Relaxed point defects in K4SrU3O12 (Im-3m)

Each is one defect in a periodic cell, named by the atoms that it adds and removes. Nearby atoms may have rearranged, and its site needn't be the most stable one. Unless it was free, the lattice is the bulk crystal's, which may come from another functional.

Ba in place of one K atom (BaK31O96Sr8U24, charge +1), relaxed in r2SCAN:
160
Lattice="8.7023 8.7023 -8.7023 8.7023 8.7023 8.7023 8.7023 -8.7023 -8.7023" pbc="T T T"
O 13.059 -1.929 -13.051
U 13.053 -0.001 -13.054
O 15.244 0.007 -13.071
O 13.056 1.928 -13.051
O 17.454 2.177 -13.117
O 15.484 4.345 -13.054
O 13.06 -0.007 -10.878
K 10.881 2.172 -10.878
K 15.226 2.175 -10.873
O 17.43 4.34 -10.893
O 13.056 4.355 -10.63
O 8.707 -2.43 -8.705
O 13.048 -2.19 -8.682
Sr 8.702 -0.001 -8.703
O 11.126 -0.003 -8.705
U 13.054 0.001 -8.701
O 14.982 -0.005 -8.705
O 13.056 2.175 -8.704
O 8.703 2.414 -8.701
O 17.403 2.422 -8.704
U 8.703 4.342 -8.702
O 10.881 4.343 -8.702
U 13.053 4.349 -8.703
O 19.578 4.349 -8.694
O 15.23 4.357 -8.709
U 17.406 4.351 -8.701
O 8.708 6.272 -8.7
O 17.403 6.278 -8.708
O 13.032 6.54 -8.697
O 21.755 6.526 -8.7
O 8.769 -6.303 -8.627
O 10.88 -4.399 -8.647
O 11.104 8.763 -8.636
O 13.057 4.353 -6.775
O 8.746 -4.386 -6.528
K 6.526 -2.174 -6.527
K 10.88 -2.136 -6.523
O 13.054 0.007 -6.529
K 6.528 2.172 -6.524
K 10.878 2.174 -6.527
K 15.23 2.177 -6.529
O 8.703 4.344 -6.524
O 17.402 4.353 -6.527
K 10.874 6.485 -6.53
K 15.233 6.523 -6.527
K 19.579 6.525 -6.524
O 13.011 8.747 -6.527
O 21.75 8.702 -6.524
K 23.89 10.874 -6.529
O 8.7 -0.003 -6.279
O 8.756 8.749 -6.303
O 17.403 8.698 -6.279
O 10.655 -4.411 -4.421
O 8.725 -2.19 -4.355
O 13.05 -1.922 -4.354
U 8.703 0.002 -4.35
O 10.876 0.007 -4.351
U 13.054 0.008 -4.352
O 15.23 0.001 -4.354
O 13.053 1.936 -4.352
O 17.406 2.178 -4.36
U 8.703 4.349 -4.351
U 17.405 4.349 -4.352
Sr 4.353 4.352 -4.35
Sr 13.055 4.351 -4.35
O 8.712 6.54 -4.367
O 13.046 6.78 -4.354
U 8.698 8.696 -4.361
O 15.216 8.719 -4.356
U 17.407 8.702 -4.351
O 10.879 8.757 -4.409
O 13.002 10.652 -4.416
O 17.413 10.874 -4.352
Sr 4.352 -4.351 -4.35
U 8.712 -4.346 -4.347
O 4.354 -1.929 -4.347
O 6.527 -0.007 -4.344
O 4.354 1.928 -4.349
O 8.7 2.175 -4.349
O 6.775 4.356 -4.348
O 10.631 4.352 -4.349
O 15.477 4.352 -4.346
O 19.333 4.352 -4.35
O 17.399 6.525 -4.344
U 13.06 8.71 -4.346
O 19.581 8.699 -4.349
O 8.701 -0.004 -2.423
O 8.711 8.713 -2.432
O 17.401 8.7 -2.423
K 6.528 -2.177 -2.176
K 10.886 -2.165 -2.165
O 4.328 0.007 -2.161
O 13.052 0.002 -2.176
K 6.531 2.175 -2.179
K 10.877 2.177 -2.175
K 15.218 2.167 -2.187
O 17.414 4.322 -2.16
O 8.697 4.356 -2.175
K 6.528 6.526 -2.175
K 10.879 6.522 -2.171
K 15.23 6.524 -2.176
K 19.581 6.529 -2.179
O 13.045 8.724 -2.191
K 15.24 10.884 -2.167
O 17.408 13.05 -2.176
K 10.883 10.88 -2.132
O 4.345 4.344 -1.92
O 13.059 4.352 -1.928
O 13.049 13.048 -1.921
U 4.344 -0.007 -0.006
O 6.273 0.003 0.001
Sr 8.703 -0.002 -0.001
O 11.117 0 0.001
U 13.046 0 0
O 14.976 0.005 0.002
O 13.046 2.178 0
O 8.701 2.422 -0.002
O 6.514 4.344 0.019
U 13.053 4.35 -0.001
O 15.244 4.327 0.004
U 17.4 4.342 -0.005
U 4.358 4.357 0.009
U 8.705 4.35 0.001
O 10.879 4.352 -0.002
O 8.699 6.278 -0.003
O 13.061 6.526 -0.007
Sr 8.702 8.7 -0.002
O 11.126 8.699 -0.002
U 13.054 8.702 0.001
O 14.982 8.7 -0.006
O 13.053 10.874 0.007
U 13.054 13.052 0.009
O 15.229 13.051 0.002
O 4.304 2.174 0.053
O 13.057 4.353 1.928
O 13.054 13.052 1.937
O 4.297 4.292 1.951
Ba 2.175 2.175 2.176
K 6.567 2.178 2.179
K 10.878 2.174 2.176
O 8.71 4.35 2.173
K 6.537 6.535 2.182
K 10.881 6.525 2.173
O 13.057 8.698 2.175
K 10.879 10.877 2.175
K 15.222 15.219 2.168
O 8.704 8.702 2.413
O 6.782 4.347 4.348
O 10.64 4.35 4.35
O 8.705 6.526 4.348
U 8.703 8.702 4.341
O 10.881 8.702 4.343
U 13.053 8.701 4.349
U 8.712 4.35 4.351
Sr 4.385 4.383 4.384
O 8.707 8.707 6.272
K 6.528 6.525 6.526
K 10.872 6.515 6.516
K 10.876 10.873 6.483
Sr 8.67 8.669 8.668

Ba in place of one K atom (BaK15O48Sr4U12, charge +1), loosely relaxed in HSE06:
80
Lattice="-8.7023 -8.7023 0 -8.7023 0 -8.7023 0 -8.7023 -8.7023" pbc="T T T"
O -13.101 -13.11 -15.481
Ba -15.225 -15.233 -15.239
K -10.873 -10.879 -15.231
O -8.653 -8.664 -14.99
O -13.097 -15.477 -13.126
U -17.392 -13.05 -13.055
O -15.471 -13.113 -13.133
O -8.686 -10.872 -13.063
O -13.047 -10.599 -13.053
O -10.865 -8.689 -13.07
U -8.704 -8.708 -13.071
O -6.526 -8.641 -13.125
O -8.644 -6.526 -13.134
O -10.594 -13.054 -13.049
Sr -13.017 -13.022 -13.028
O -8.689 -8.689 -11.164
K -10.879 -15.23 -10.887
O -8.678 -13.093 -10.872
K -15.227 -10.88 -10.883
K -10.865 -10.873 -10.878
K -6.521 -10.879 -10.885
O -13.078 -8.687 -10.875
O -4.371 -8.679 -10.897
K -10.877 -6.528 -10.882
K -6.52 -6.526 -10.853
O -8.667 -4.374 -10.894
O -13.066 -13.065 -10.605
O -10.868 -13.081 -8.712
U -8.704 -13.066 -8.714
O -8.7 -11.158 -8.725
O -13.071 -10.871 -8.707
O -4.357 -10.886 -8.694
U -13.062 -8.708 -8.712
O -11.153 -8.703 -8.716
Sr -8.704 -8.71 -8.715
O -6.262 -8.712 -8.703
U -4.359 -8.7 -8.704
O -2.453 -8.699 -8.722
O -13.101 -6.529 -8.652
O -4.359 -6.531 -8.696
O -8.708 -6.267 -8.704
O -10.885 -4.361 -8.697
U -8.695 -4.363 -8.704
O -6.523 -4.362 -8.69
U -4.353 -4.358 -8.7
U -13.046 -4.348 -8.699
O -8.695 -2.458 -8.72
O -8.635 -14.986 -8.63
O -6.521 -13.105 -8.647
O -14.982 -8.647 -8.643
O -4.331 -4.344 -6.795
O -8.658 -13.089 -6.536
K -10.873 -10.881 -6.533
K -6.526 -10.855 -6.531
O -13.094 -8.659 -6.532
O -4.343 -8.702 -6.531
K -10.851 -6.527 -6.533
K -6.523 -6.529 -6.533
K -2.203 -6.529 -6.532
O -8.701 -4.351 -6.534
K -6.525 -2.206 -6.532
O -8.71 -8.715 -6.272
O -8.678 -10.89 -4.36
U -13.047 -8.695 -4.354
O -10.883 -8.694 -4.36
U -8.696 -8.701 -4.368
O -6.525 -8.7 -4.372
U -4.352 -8.694 -4.361
O -4.347 -6.79 -4.36
O -8.696 -6.528 -4.372
U -8.689 -4.358 -4.361
O -6.785 -4.351 -4.362
Sr -4.342 -4.347 -4.352
O -4.363 -1.9 -4.352
O -1.895 -4.358 -4.349
O -8.692 -8.698 -2.462
K -6.524 -6.53 -2.211
K -2.178 -2.184 -2.188
O -4.356 -4.357 -1.905
Sr -0.03 -0.034 -0.04

Ba in place of one K atom (BaK15O48Sr4U12, atomic moments summing to 1 μB), loosely relaxed in HSE06:
80
Lattice="-8.7023 -8.7023 0 -8.7023 0 -8.7023 0 -8.7023 -8.7023" pbc="T T T"
O -13.068 -13.108 -15.469
Ba -15.259 -15.202 -15.267
K -10.877 -10.875 -15.229
O -8.657 -8.677 -14.992
O -13.092 -15.475 -13.118
U -17.389 -13.051 -13.053
O -15.46 -13.111 -13.101
O -10.602 -13.056 -13.069
O -8.685 -10.859 -13.074
O -13.051 -10.601 -13.054
O -10.872 -8.693 -13.069
U -8.706 -8.71 -13.07
O -6.521 -8.645 -13.125
O -8.646 -6.542 -13.119
Sr -13.017 -13.025 -13.026
O -8.69 -8.685 -11.16
O -8.677 -13.093 -10.955
K -10.857 -15.217 -10.867
K -15.221 -10.874 -10.886
K -10.844 -10.885 -10.856
K -6.545 -10.897 -10.862
O -13.078 -8.686 -10.881
O -4.371 -8.681 -10.897
K -10.88 -6.533 -10.887
K -6.517 -6.531 -10.863
O -8.67 -4.374 -10.89
O -13.085 -13.063 -10.612
O -10.946 -13.08 -8.713
U -8.707 -13.062 -8.717
O -8.703 -11.107 -8.73
O -13.08 -10.857 -8.705
O -4.345 -10.874 -8.694
U -13.06 -8.711 -8.715
O -11.15 -8.697 -8.717
Sr -8.706 -8.719 -8.716
O -6.265 -8.707 -8.702
U -4.359 -8.701 -8.706
O -2.452 -8.703 -8.72
O -4.372 -6.545 -8.695
O -8.707 -6.264 -8.702
O -10.88 -4.362 -8.701
U -8.697 -4.362 -8.706
O -6.529 -4.36 -8.69
U -4.358 -4.357 -8.698
U -13.042 -4.348 -8.695
O -8.697 -2.458 -8.721
O -8.618 -15.036 -8.614
O -6.45 -13.106 -8.638
O -14.983 -8.662 -8.648
O -13.092 -6.543 -8.649
O -4.353 -4.345 -6.786
K -10.852 -10.896 -6.558
K -6.544 -10.871 -6.553
K -2.176 -6.515 -6.555
O -8.652 -13.09 -6.463
O -13.094 -8.659 -6.53
O -4.345 -8.702 -6.528
K -10.856 -6.531 -6.527
K -6.521 -6.532 -6.53
O -8.703 -4.348 -6.54
K -6.523 -2.198 -6.531
O -8.711 -8.713 -6.274
U -13.045 -8.696 -4.352
O -10.887 -8.693 -4.361
U -8.697 -8.702 -4.369
O -6.52 -8.698 -4.373
U -4.352 -8.694 -4.361
O -4.344 -6.787 -4.36
O -8.695 -6.545 -4.39
U -8.688 -4.358 -4.367
O -6.776 -4.352 -4.386
Sr -4.341 -4.346 -4.351
O -4.36 -1.903 -4.352
O -8.678 -10.875 -4.346
O -1.901 -4.353 -4.33
O -8.693 -8.698 -2.461
K -6.545 -6.516 -2.187
K -2.188 -2.18 -2.195
O -4.341 -4.355 -1.911
Sr -0.031 -0.023 -0.04

Sc in place of one Sr atom (K16O48ScSr3U12, charge +1), loosely relaxed in r2SCAN:
80
Lattice="-8.7023 -8.7023 0 -8.7023 0 -8.7023 0 -8.7023 -8.7023" pbc="T T T"
O -13.054 -13.054 -15.488
K -15.257 -15.257 -15.255
K -10.847 -10.848 -15.266
O -8.704 -8.705 -15.204
U -8.703 -8.703 -13.154
O -13.053 -15.49 -13.055
O -15.489 -13.053 -13.056
Sr -13.054 -13.054 -13.053
O -10.619 -13.056 -13.055
O -8.702 -10.857 -13.1
O -13.055 -10.618 -13.055
O -10.856 -8.702 -13.1
O -6.551 -8.703 -13.103
O -8.701 -6.551 -13.103
O -8.7 -8.702 -11.195
O -8.702 -13.104 -10.854
K -10.853 -10.853 -10.852
K -6.556 -10.853 -10.852
O -13.103 -8.701 -10.856
O -4.31 -8.704 -10.861
K -10.852 -6.555 -10.853
K -6.555 -6.553 -10.853
O -8.704 -4.312 -10.864
K -10.846 -15.266 -10.846
K -15.268 -10.845 -10.842
O -13.054 -13.054 -10.618
Sc -8.693 -17.384 -8.691
O -8.707 -15.211 -8.704
U -8.703 -13.155 -8.704
O -10.854 -13.105 -8.702
O -6.553 -13.103 -8.702
U -4.353 -13.054 -8.7
O -8.701 -11.195 -8.704
O -13.102 -10.857 -8.701
O -4.311 -10.862 -8.705
O -15.203 -8.706 -8.703
U -13.154 -8.704 -8.703
O -11.196 -8.699 -8.704
Sr -8.705 -8.706 -8.705
O -6.211 -8.706 -8.701
U -4.255 -8.705 -8.703
O -2.22 -8.701 -8.704
O -13.101 -6.55 -8.701
O -4.307 -6.546 -8.704
O -8.706 -6.212 -8.703
U -4.352 -4.352 -8.702
O -10.863 -4.313 -8.705
U -8.704 -4.258 -8.704
O -6.544 -4.31 -8.704
O -8.701 -2.229 -8.705
O -4.35 -4.352 -6.786
O -8.702 -13.104 -6.554
K -10.853 -10.854 -6.556
K -6.555 -10.854 -6.555
O -13.101 -8.702 -6.551
K -10.853 -6.554 -6.555
K -6.554 -6.552 -6.553
K -2.149 -6.558 -6.558
K -6.561 -2.147 -6.563
O -4.306 -8.704 -6.547
O -8.704 -4.309 -6.544
O -8.706 -8.703 -6.212
U -4.352 -8.703 -4.352
O -4.348 -6.788 -4.352
U -8.703 -4.353 -4.352
Sr -4.352 -4.351 -4.351
O -1.916 -4.359 -4.357
U 0 -4.354 -4.353
O -4.356 -1.916 -4.354
U -4.353 0 -4.353
O -8.705 -10.862 -4.311
O -10.861 -8.704 -4.309
U -8.704 -8.704 -4.256
O -6.546 -8.705 -4.31
O -8.705 -6.546 -4.309
O -6.787 -4.35 -4.35
O -8.703 -8.705 -2.222
K -6.56 -6.56 -2.148
K -2.139 -2.141 -2.138
O -4.356 -4.356 -1.915

Sc in place of one Sr atom (K16O48ScSr3U12, atomic moments summing to 1 μB), loosely relaxed in r2SCAN:
80
Lattice="-8.7023 -8.7023 0 -8.7023 0 -8.7023 0 -8.7023 -8.7023" pbc="T T T"
O -13.052 -13.053 -15.483
K -15.261 -15.263 -15.261
K -10.842 -10.843 -15.269
O -8.705 -8.706 -15.209
U -8.703 -8.704 -13.151
O -13.052 -15.483 -13.054
O -15.484 -13.051 -13.053
Sr -13.054 -13.054 -13.054
O -10.624 -13.057 -13.057
O -8.702 -10.869 -13.099
O -13.057 -10.625 -13.055
O -10.868 -8.702 -13.098
O -6.54 -8.703 -13.099
O -8.702 -6.54 -13.099
O -8.701 -8.702 -11.185
O -8.702 -13.101 -10.869
O -13.101 -8.702 -10.867
O -4.311 -8.704 -10.867
K -6.559 -6.56 -10.85
O -8.704 -4.312 -10.868
K -10.841 -15.269 -10.843
K -15.27 -10.839 -10.839
K -10.849 -10.849 -10.848
K -6.561 -10.849 -10.848
K -10.849 -6.561 -10.849
O -13.056 -13.055 -10.625
Sc -8.693 -17.386 -8.691
O -8.707 -15.217 -8.704
U -8.703 -13.152 -8.704
O -10.869 -13.101 -8.703
O -6.538 -13.099 -8.702
O -8.701 -11.184 -8.703
O -13.101 -10.868 -8.702
O -4.311 -10.869 -8.705
O -15.208 -8.707 -8.704
U -13.151 -8.704 -8.703
O -11.186 -8.7 -8.704
Sr -8.705 -8.708 -8.705
O -6.219 -8.705 -8.701
U -4.257 -8.704 -8.703
O -2.214 -8.702 -8.705
O -13.097 -6.54 -8.702
O -4.31 -6.539 -8.704
O -8.705 -6.218 -8.702
U -4.351 -4.352 -8.703
O -10.867 -4.314 -8.705
U -8.704 -4.258 -8.703
O -6.54 -4.311 -8.704
O -8.701 -2.224 -8.705
O -4.352 -4.353 -6.781
K -10.849 -10.848 -6.561
K -6.559 -10.849 -6.559
K -10.85 -6.561 -6.558
K -6.558 -6.558 -6.556
K -2.144 -6.562 -6.562
K -6.564 -2.141 -6.566
O -8.702 -13.099 -6.539
O -13.098 -8.702 -6.541
O -4.309 -8.705 -6.539
O -8.704 -4.312 -6.54
O -8.705 -8.703 -6.217
U -4.352 -8.704 -4.352
O -4.35 -6.782 -4.352
U -8.703 -4.353 -4.352
O -6.782 -4.351 -4.353
Sr -4.352 -4.352 -4.352
O -1.922 -4.357 -4.354
U -0.001 -4.354 -4.354
O -4.355 -1.923 -4.353
U -4.353 -0.001 -4.353
O -8.704 -10.867 -4.31
O -10.866 -8.704 -4.31
U -8.704 -8.703 -4.256
O -6.541 -8.705 -4.312
O -8.705 -6.541 -4.312
O -8.703 -8.706 -2.216
K -6.563 -6.564 -2.144
K -2.135 -2.135 -2.136
O -4.353 -4.355 -1.922
U -4.353 -4.353 0

Sc in place of one Sr atom (K16O48ScSr3U12, charge +1), loosely relaxed in HSE06:
80
Lattice="-8.7023 -8.7023 0 -8.7023 0 -8.7023 0 -8.7023 -8.7023" pbc="T T T"
O -13.054 -13.054 -15.512
K -15.263 -15.263 -15.262
K -10.841 -10.843 -15.269
O -8.705 -8.705 -15.184
U -8.703 -8.704 -13.16
O -13.053 -15.512 -13.056
O -15.512 -13.053 -13.056
Sr -13.054 -13.054 -13.054
O -10.598 -13.056 -13.054
O -8.702 -10.855 -13.098
O -13.056 -10.597 -13.054
O -10.853 -8.703 -13.099
O -6.554 -8.702 -13.102
O -8.701 -6.554 -13.102
O -8.701 -8.702 -11.222
O -8.702 -13.103 -10.851
O -13.102 -8.703 -10.853
O -4.311 -8.704 -10.859
O -8.704 -4.312 -10.861
K -10.843 -15.27 -10.841
K -10.849 -10.85 -10.849
K -6.558 -10.85 -10.85
K -15.272 -10.842 -10.839
K -10.85 -6.557 -10.849
K -6.557 -6.556 -10.849
O -13.053 -13.053 -10.598
Sc -8.691 -17.382 -8.689
O -8.707 -15.191 -8.704
U -8.703 -13.16 -8.703
O -10.851 -13.102 -8.702
O -6.555 -13.101 -8.701
O -8.701 -11.222 -8.703
O -13.1 -10.854 -8.702
O -4.31 -10.86 -8.704
O -15.184 -8.708 -8.704
U -13.16 -8.702 -8.703
O -11.223 -8.701 -8.704
Sr -8.704 -8.705 -8.704
O -6.183 -8.706 -8.702
U -4.249 -8.703 -8.704
O -2.237 -8.702 -8.704
O -13.101 -6.553 -8.701
O -4.307 -6.548 -8.704
O -8.705 -6.184 -8.702
U -4.352 -4.354 -8.704
O -10.861 -4.312 -8.704
U -8.704 -4.251 -8.704
O -6.546 -4.309 -8.704
O -8.701 -2.246 -8.705
O -4.35 -4.352 -6.81
O -8.702 -13.103 -6.556
K -10.849 -10.85 -6.557
K -6.558 -10.85 -6.557
O -13.101 -8.703 -6.553
K -10.85 -6.557 -6.558
K -6.556 -6.556 -6.557
K -2.144 -6.563 -6.563
K -6.566 -2.142 -6.565
O -4.306 -8.705 -6.549
O -8.704 -4.31 -6.547
O -8.705 -8.703 -6.184
U -4.352 -8.704 -4.353
O -4.348 -6.81 -4.352
U -8.704 -4.353 -4.352
O -6.81 -4.35 -4.351
Sr -4.352 -4.352 -4.352
O -1.896 -4.359 -4.357
U -0.002 -4.353 -4.353
O -4.357 -1.896 -4.354
U -4.353 -0.002 -4.353
O -8.705 -10.86 -4.311
O -10.859 -8.704 -4.309
O -6.549 -8.704 -4.31
O -8.704 -6.549 -4.308
U -8.704 -8.704 -4.25
O -8.702 -8.704 -2.239
K -6.562 -6.564 -2.142
K -2.135 -2.137 -2.136
O -4.356 -4.355 -1.896
U -4.353 -4.354 -0.003

Sc in place of one Sr atom (K16O48ScSr3U12, atomic moments summing to 1 μB), loosely relaxed in HSE06:
80
Lattice="-8.7023 -8.7023 0 -8.7023 0 -8.7023 0 -8.7023 -8.7023" pbc="T T T"
O -13.055 -13.036 -15.504
K -15.255 -15.279 -15.278
K -10.833 -10.841 -15.271
O -8.709 -8.704 -15.177
U -8.704 -8.703 -13.153
O -15.51 -13.052 -13.055
Sr -13.055 -13.054 -13.054
O -10.601 -13.057 -13.053
O -8.704 -10.862 -13.096
O -13.057 -10.605 -13.072
O -10.84 -8.703 -13.109
O -6.567 -8.703 -13.094
O -8.702 -6.546 -13.099
O -13.053 -15.504 -13.037
O -8.7 -8.703 -11.213
O -8.703 -13.099 -10.86
O -13.092 -8.703 -10.929
O -4.309 -8.704 -10.858
O -8.705 -4.315 -10.867
K -10.834 -15.271 -10.841
K -15.264 -10.825 -10.823
K -10.864 -10.826 -10.826
K -6.564 -10.849 -10.849
K -10.865 -6.581 -10.825
K -6.563 -6.558 -10.849
O -13.054 -13.073 -10.605
O -8.711 -15.183 -8.703
U -8.704 -13.154 -8.703
O -10.839 -13.111 -8.702
O -6.568 -13.094 -8.702
O -8.7 -11.213 -8.703
O -13.091 -10.929 -8.702
O -4.309 -10.858 -8.705
Sc -17.35 -8.683 -8.692
O -15.258 -8.706 -8.703
U -13.147 -8.703 -8.703
O -11.168 -8.7 -8.702
Sr -8.72 -8.705 -8.704
O -6.181 -8.705 -8.702
U -4.246 -8.704 -8.704
O -2.239 -8.702 -8.704
O -4.305 -6.551 -8.704
O -13.094 -6.479 -8.702
O -8.703 -6.193 -8.702
U -4.352 -4.354 -8.703
O -10.847 -4.304 -8.704
U -8.705 -4.258 -8.703
O -6.562 -4.317 -8.704
O -8.705 -2.251 -8.703
O -4.352 -4.372 -6.802
K -10.865 -10.825 -6.581
K -6.563 -10.849 -6.558
O -4.305 -8.705 -6.55
K -10.865 -6.581 -6.581
K -6.563 -6.558 -6.557
K -2.135 -6.565 -6.565
K -6.558 -2.126 -6.582
O -8.703 -13.099 -6.547
O -13.093 -8.703 -6.479
O -8.705 -4.313 -6.54
O -8.703 -8.703 -6.193
U -4.352 -8.703 -4.353
O -4.35 -6.802 -4.371
U -8.705 -4.353 -4.352
O -6.808 -4.351 -4.351
Sr -4.353 -4.352 -4.352
O -1.899 -4.358 -4.356
U -0.003 -4.353 -4.353
U -4.353 -0.001 -4.352
O -8.706 -10.866 -4.313
O -10.845 -8.704 -4.3
U -8.704 -8.704 -4.256
O -6.563 -8.704 -4.317
O -8.705 -6.542 -4.312
O -4.358 -1.903 -4.336
O -8.707 -8.703 -2.245
K -6.556 -6.581 -2.127
K -2.128 -2.135 -2.135
O -4.357 -4.337 -1.903
U -4.353 -4.353 -0.001

In in place of one Sr atom (InK16O48Sr3U12, charge +1), relaxed in r2SCAN:
80
Lattice="-8.7023 -8.7023 0 -8.7023 0 -8.7023 0 -8.7023 -8.7023" pbc="T T T"
O -13.052 -13.052 -15.488
K -15.262 -15.261 -15.262
K -10.85 -10.851 -15.263
O -8.704 -8.705 -15.164
O -13.051 -15.489 -13.054
O -15.489 -13.052 -13.054
Sr -13.054 -13.055 -13.054
O -10.62 -13.057 -13.057
O -8.702 -10.861 -13.089
O -13.056 -10.62 -13.056
O -10.86 -8.703 -13.089
U -8.703 -8.704 -13.134
O -6.547 -8.704 -13.092
O -8.702 -6.547 -13.092
O -8.7 -8.703 -11.182
O -8.703 -13.092 -10.86
K -10.858 -10.859 -10.858
K -6.552 -10.859 -10.858
O -13.093 -8.703 -10.859
O -4.319 -8.704 -10.86
K -10.857 -6.551 -10.858
K -6.55 -6.55 -10.858
O -8.704 -4.319 -10.86
K -10.846 -15.265 -10.847
K -15.263 -10.847 -10.846
O -13.056 -13.054 -10.62
O -8.702 -15.164 -8.705
O -10.86 -13.092 -8.703
U -8.703 -13.136 -8.704
O -6.547 -13.091 -8.702
O -8.7 -11.182 -8.704
O -13.09 -10.86 -8.702
O -4.317 -10.861 -8.705
O -15.164 -8.703 -8.703
U -13.135 -8.704 -8.703
O -11.182 -8.699 -8.704
Sr -8.703 -8.704 -8.704
O -6.226 -8.708 -8.702
U -4.273 -8.705 -8.704
O -2.244 -8.705 -8.707
O -13.091 -6.547 -8.702
O -4.317 -6.548 -8.704
O -8.707 -6.226 -8.703
U -4.353 -4.353 -8.702
O -10.86 -4.318 -8.705
U -8.704 -4.273 -8.704
O -6.548 -4.316 -8.704
O -8.705 -2.244 -8.705
O -4.351 -4.353 -6.786
K -10.859 -10.86 -6.551
K -6.551 -10.859 -6.551
K -10.858 -6.55 -6.551
K -2.146 -6.559 -6.558
K -6.56 -2.147 -6.56
O -8.703 -13.092 -6.548
O -13.09 -8.703 -6.547
O -4.313 -8.704 -6.548
K -6.549 -6.548 -6.549
O -8.704 -4.315 -6.548
O -8.706 -8.704 -6.226
U -4.352 -8.703 -4.352
O -4.349 -6.787 -4.353
U -8.703 -4.353 -4.353
O -6.786 -4.35 -4.352
Sr -4.352 -4.352 -4.352
O -1.917 -4.358 -4.355
U 0 -4.353 -4.352
O -4.355 -1.917 -4.353
U -4.352 0 -4.352
O -8.704 -10.861 -4.319
O -10.86 -8.704 -4.315
U -8.704 -8.704 -4.274
O -6.547 -8.705 -4.318
O -8.705 -6.547 -4.317
O -8.703 -8.705 -2.245
K -6.562 -6.561 -2.142
K -2.145 -2.144 -2.142
O -4.354 -4.354 -1.917
U -4.352 -4.352 0.001
In -0.003 -0.004 -0.002

In in place of one Sr atom (InK16O48Sr3U12, atomic moments summing to 1 μB), relaxed in r2SCAN:
80
Lattice="-8.7023 -8.7023 0 -8.7023 0 -8.7023 0 -8.7023 -8.7023" pbc="T T T"
O -13.052 -13.053 -15.482
K -15.266 -15.267 -15.268
K -10.845 -10.845 -15.267
O -8.704 -8.705 -15.169
O -13.052 -15.484 -13.054
O -15.483 -13.052 -13.054
Sr -13.054 -13.055 -13.054
O -10.625 -13.057 -13.056
O -8.702 -10.87 -13.087
O -13.057 -10.626 -13.055
O -10.869 -8.703 -13.087
U -8.703 -8.704 -13.133
O -6.538 -8.704 -13.09
O -8.702 -6.539 -13.09
O -8.701 -8.703 -11.174
O -8.703 -13.09 -10.869
K -10.854 -10.854 -10.853
K -6.556 -10.855 -10.853
O -13.091 -8.703 -10.868
O -4.321 -8.704 -10.869
K -10.854 -6.556 -10.853
K -6.554 -6.554 -10.854
O -8.704 -4.32 -10.87
K -10.842 -15.268 -10.843
K -15.265 -10.843 -10.842
O -13.055 -13.054 -10.626
O -8.701 -15.17 -8.704
O -10.869 -13.09 -8.703
U -8.703 -13.134 -8.704
O -6.537 -13.089 -8.703
O -8.7 -11.174 -8.703
O -13.089 -10.868 -8.702
O -4.319 -10.87 -8.705
O -15.169 -8.703 -8.702
U -13.134 -8.704 -8.703
O -11.176 -8.699 -8.703
Sr -8.704 -8.705 -8.704
O -6.234 -8.708 -8.702
U -4.275 -8.705 -8.704
O -2.24 -8.705 -8.706
O -13.089 -6.539 -8.702
O -4.318 -6.538 -8.704
O -8.707 -6.235 -8.703
U -4.352 -4.353 -8.703
O -10.87 -4.32 -8.704
U -8.704 -4.275 -8.704
O -6.538 -4.318 -8.704
O -8.705 -2.239 -8.705
O -4.351 -4.353 -6.78
K -10.855 -10.855 -6.556
K -6.554 -10.856 -6.555
K -10.855 -6.555 -6.556
K -6.553 -6.552 -6.553
K -2.141 -6.563 -6.562
K -6.563 -2.141 -6.564
O -8.703 -13.09 -6.538
O -13.088 -8.703 -6.539
O -4.315 -8.705 -6.538
O -8.704 -4.317 -6.538
O -8.706 -8.704 -6.234
U -4.352 -8.704 -4.352
O -4.349 -6.782 -4.352
U -8.703 -4.353 -4.352
O -6.781 -4.35 -4.352
Sr -4.352 -4.352 -4.352
O -1.923 -4.358 -4.355
U 0 -4.353 -4.353
O -4.355 -1.923 -4.353
U -4.352 -0.001 -4.352
O -8.704 -10.87 -4.32
O -10.869 -8.704 -4.318
U -8.704 -8.704 -4.275
O -6.538 -8.705 -4.32
O -8.705 -6.538 -4.319
O -8.703 -8.704 -2.24
K -6.564 -6.565 -2.137
K -2.141 -2.141 -2.138
O -4.354 -4.354 -1.923
U -4.352 -4.352 0
In -0.002 -0.002 -0.002
